Relaxed structures: P-3m1 TiSe2(0001) on Cmc21 MoP2(010)

12 cells of TiSe2(0001) on 8 of MoP2(010), with [1-210] along [10-2]; the film is strained by −0.5% and −3.1% in the plane and +1.7% along its normal. The learned potential PET-MAD placed the film on the substrate, for up to three pairs of terminations. DFT then relaxed up to 6 Å on each side of the interface, with the rest of the substrate held and the rest of the film rigid, and the same atoms of each slab alone.

The interface (48 Mo, 96 P, 48 Se and 24 Ti atoms), relaxed in r2SCAN+rVV10:
216
Lattice="3.1557 9.9801 0 -12.6227 0 0 0 0 40.96" pbc="T T F"
P -11.051 3.589 6.71
P -7.896 3.589 6.71
P -4.74 3.589 6.71
P -1.584 3.589 6.71
P -7.896 8.579 6.71
P -4.74 8.579 6.71
P -1.584 8.579 6.71
P 1.571 8.579 6.71
P -11.048 1.905 8.111
P -7.892 1.905 8.111
P -4.737 1.905 8.111
P -1.581 1.905 8.111
Mo -9.47 4.972 8.062
Mo -6.314 4.972 8.062
Mo -3.158 4.972 8.062
Mo -0.003 4.972 8.062
P -7.892 6.895 8.111
P -4.737 6.895 8.111
P -1.581 6.895 8.111
P 1.575 6.895 8.111
Mo -9.47 9.962 8.062
Mo -6.314 9.962 8.062
Mo -3.158 9.962 8.062
Mo -0.003 9.962 8.062
P -11.048 4.399 9.794
P -7.893 4.399 9.794
P -4.737 4.399 9.794
P -1.581 4.399 9.794
P -7.893 9.389 9.794
P -4.737 9.389 9.794
P -1.581 9.389 9.794
P 1.574 9.389 9.794
Mo -9.472 2.489 10.026
Mo -6.316 2.489 10.026
Mo -3.16 2.489 10.026
Mo -0.005 2.489 10.026
Mo -9.472 7.479 10.026
Mo -6.316 7.479 10.026
Mo -3.16 7.479 10.026
Mo -0.005 7.479 10.026
P -11.051 1.008 11.231
P -7.896 1.008 11.231
P -4.74 1.008 11.231
P -1.584 1.008 11.231
P -7.896 5.998 11.231
P -4.74 5.998 11.231
P -1.584 5.998 11.231
P 1.571 5.998 11.231
P -9.467 3.476 12.323
P -6.311 3.476 12.323
P -3.156 3.476 12.323
P 0 3.476 12.323
P -9.467 8.466 12.323
P -6.311 8.466 12.323
P -3.156 8.466 12.323
P 0 8.466 12.323
Mo -11.045 0 13.521
Mo -7.889 0 13.521
Mo -4.733 0 13.521
Mo -1.578 0 13.521
Mo -7.889 4.99 13.521
Mo -4.734 4.99 13.521
Mo -1.578 4.99 13.521
Mo 1.578 4.99 13.521
P -9.467 1.903 13.792
P -6.311 1.903 13.792
P -3.156 1.903 13.792
P 0 1.903 13.792
P -9.467 6.893 13.792
P -6.311 6.893 13.792
P -3.156 6.893 13.792
P 0 6.893 13.792
P -9.467 4.398 15.34
P -6.311 4.398 15.34
P -3.156 4.398 15.34
P 0 4.398 15.34
P -9.467 9.388 15.34
P -6.311 9.388 15.34
P -3.156 9.388 15.34
P 0 9.388 15.34
Mo -11.045 2.495 15.611
Mo -7.889 2.495 15.611
Mo -4.734 2.495 15.611
Mo -1.578 2.495 15.611
Mo -7.889 7.485 15.611
Mo -4.733 7.485 15.611
Mo -1.578 7.485 15.611
Mo 1.578 7.485 15.611
P -9.467 0.981 16.809
P -6.311 0.981 16.809
P -3.156 0.981 16.809
P 0 0.981 16.809
P -9.467 5.971 16.809
P -6.311 5.971 16.809
P -3.156 5.971 16.809
P 0 5.971 16.809
P -11.046 3.496 17.896
P -7.888 3.499 17.896
P -4.734 3.5 17.9
P -1.58 3.497 17.9
P -7.889 8.489 17.898
P -4.734 8.492 17.897
P -1.579 8.493 17.895
P 1.577 8.491 17.895
Mo -9.468 0.002 19.128
Mo -6.312 0.005 19.131
Mo -3.156 0.004 19.129
Mo 0 0.001 19.126
Mo -9.468 4.988 19.121
Mo -6.313 4.992 19.128
Mo -3.157 4.989 19.13
Mo -0.002 4.985 19.123
P -11.046 1.911 19.34
P -7.889 1.917 19.341
P -4.735 1.918 19.344
P -1.58 1.913 19.343
P -7.894 6.904 19.338
P -4.742 6.907 19.339
P -1.581 6.906 19.333
P 1.579 6.902 19.332
P -11.046 4.386 20.951
P -7.897 4.401 20.964
P -4.737 4.402 20.975
P -1.575 4.387 20.965
P -7.891 9.394 20.972
P -4.737 9.404 20.976
P -1.574 9.4 20.976
P 1.583 9.389 20.971
Mo -9.467 2.466 21.118
Mo -6.315 2.476 21.119
Mo -3.157 2.472 21.125
Mo 0.002 2.462 21.124
Mo -9.473 7.46 21.111
Mo -6.315 7.466 21.114
Mo -3.156 7.478 21.1
Mo -0.003 7.472 21.098
P -1.579 6.098 22.324
P 1.565 6.064 22.347
P -11.04 1.081 22.39
P -7.885 1.095 22.394
P -4.731 1.094 22.383
P -1.574 1.079 22.378
P -7.901 6.071 22.374
P -4.734 6.102 22.351
Se -0.251 0.132 25.25
Se -2.648 2.647 25.242
Se 0.793 3.462 25.231
Se -8.42 4.284 25.245
Se -3.941 8.445 25.213
Se -0.515 9.27 25.21
Se -9.459 0.961 25.285
Se -6.062 1.803 25.278
Se -5.007 5.118 25.267
Se -1.563 5.944 25.303
Se 1.86 6.79 25.315
Se -7.361 7.639 25.265
Ti -2.189 0.657 26.774
Ti -11.422 1.53 26.806
Ti -7.995 2.348 26.837
Ti -4.555 3.15 26.827
Ti -1.168 4.006 26.817
Ti -10.363 4.84 26.819
Ti -6.93 5.654 26.798
Ti -3.539 6.518 26.797
Ti -0.097 7.34 26.829
Ti -9.268 8.153 26.842
Ti -5.887 9.009 26.817
Ti -2.467 9.824 26.779
Se -7.54 0.379 28.345
Se -4.135 1.205 28.329
Se -0.718 2.034 28.337
Se -3.084 4.539 28.347
Se -5.439 7.031 28.343
Se -2.036 7.878 28.337
Se 1.385 8.726 28.349
Se -9.93 2.88 28.358
Se -6.51 3.722 28.356
Se 0.334 5.374 28.354
Se -8.862 6.207 28.359
Se -7.8 9.54 28.359
Se -0.291 0.043 31.421
Se -9.495 0.875 31.421
Se -6.076 1.706 31.421
Se -2.658 2.538 31.421
Se 0.761 3.37 31.421
Se -8.443 4.202 31.421
Se -5.024 5.033 31.421
Se -1.606 5.865 31.421
Se 1.813 6.697 31.421
Se -7.391 7.528 31.421
Se -3.972 8.36 31.421
Se -0.554 9.192 31.421
Ti -2.218 0.598 32.965
Ti -11.422 1.43 32.965
Ti -8.004 2.262 32.965
Ti -4.585 3.093 32.965
Ti -1.166 3.925 32.965
Ti -10.37 4.757 32.965
Ti -6.952 5.588 32.965
Ti -3.533 6.42 32.965
Ti -0.114 7.252 32.965
Ti -9.319 8.084 32.965
Ti -5.9 8.915 32.965
Ti -2.481 9.747 32.965
Se -7.574 0.3 34.507
Se -4.155 1.131 34.507
Se -0.736 1.963 34.507
Se -9.94 2.795 34.507
Se -6.522 3.626 34.507
Se -3.103 4.458 34.507
Se 0.316 5.29 34.507
Se -8.889 6.121 34.507
Se -5.47 6.953 34.507
Se -2.051 7.785 34.507
Se 1.367 8.616 34.507
Se -7.837 9.448 34.507

The strained slab of P-3m1 TiSe2(0001) alone (48 Se and 24 Ti atoms), relaxed in r2SCAN+rVV10:
72
Lattice="3.1557 9.9801 0 -12.6227 0 0 0 0 22.4" pbc="T T F"
Se -0.256 0.133 6.591
Se -9.46 0.964 6.591
Se -6.04 1.794 6.59
Se -2.622 2.627 6.59
Se 0.797 3.459 6.59
Se -8.407 4.291 6.591
Se -4.99 5.122 6.591
Se -1.571 5.954 6.591
Se 1.848 6.785 6.59
Se -7.356 7.618 6.589
Se -3.937 8.448 6.59
Se -0.518 9.28 6.591
Ti -2.203 0.686 8.143
Ti -11.407 1.52 8.146
Ti -7.987 2.355 8.142
Ti -4.568 3.186 8.143
Ti -1.153 4.014 8.139
Ti -10.358 4.846 8.143
Ti -6.935 5.679 8.144
Ti -3.516 6.514 8.144
Ti -0.099 7.342 8.144
Ti -9.303 8.172 8.139
Ti -5.885 9.008 8.14
Ti -2.467 9.841 8.143
Se -7.546 0.387 9.683
Se -4.127 1.219 9.684
Se -0.708 2.051 9.684
Se -9.912 2.882 9.684
Se -6.494 3.714 9.684
Se -3.074 4.545 9.684
Se 0.344 5.378 9.684
Se -8.861 6.21 9.683
Se -5.442 7.04 9.684
Se -2.023 7.872 9.684
Se 1.395 8.705 9.684
Se -7.808 9.535 9.684
Se -0.287 0.108 12.673
Se -9.491 0.94 12.673
Se -6.073 1.772 12.673
Se -2.654 2.603 12.673
Se 0.765 3.435 12.673
Se -8.439 4.267 12.673
Se -5.021 5.099 12.673
Se -1.602 5.93 12.673
Se 1.817 6.762 12.673
Se -7.387 7.593 12.673
Se -3.969 8.425 12.673
Se -0.55 9.257 12.673
Ti -2.214 0.664 14.218
Ti -11.419 1.495 14.218
Ti -8 2.327 14.218
Ti -4.581 3.159 14.218
Ti -1.163 3.99 14.218
Ti -10.367 4.822 14.218
Ti -6.948 5.654 14.218
Ti -3.529 6.485 14.218
Ti -0.111 7.317 14.218
Ti -9.315 8.149 14.218
Ti -5.896 8.98 14.218
Ti -2.478 9.812 14.218
Se -7.57 0.365 15.76
Se -4.151 1.196 15.76
Se -0.733 2.028 15.76
Se -9.937 2.86 15.76
Se -6.518 3.692 15.76
Se -3.099 4.523 15.76
Se 0.319 5.355 15.76
Se -8.885 6.187 15.76
Se -5.466 7.018 15.76
Se -2.047 7.85 15.76
Se 1.371 8.682 15.76
Se -7.833 9.513 15.76
